Relaxed crystal structures

NiP2 (C2/c), relaxed in r2SCAN:
{"group": "C2/c", "cell": {"a": 6.473, "b": 5.573, "c": 6.157, "beta": 127.48}, "sites": [["Ni", "4b", 0, 0.5, 0], ["P", "8f", 0.1121, 0.135, 0.1668]]}
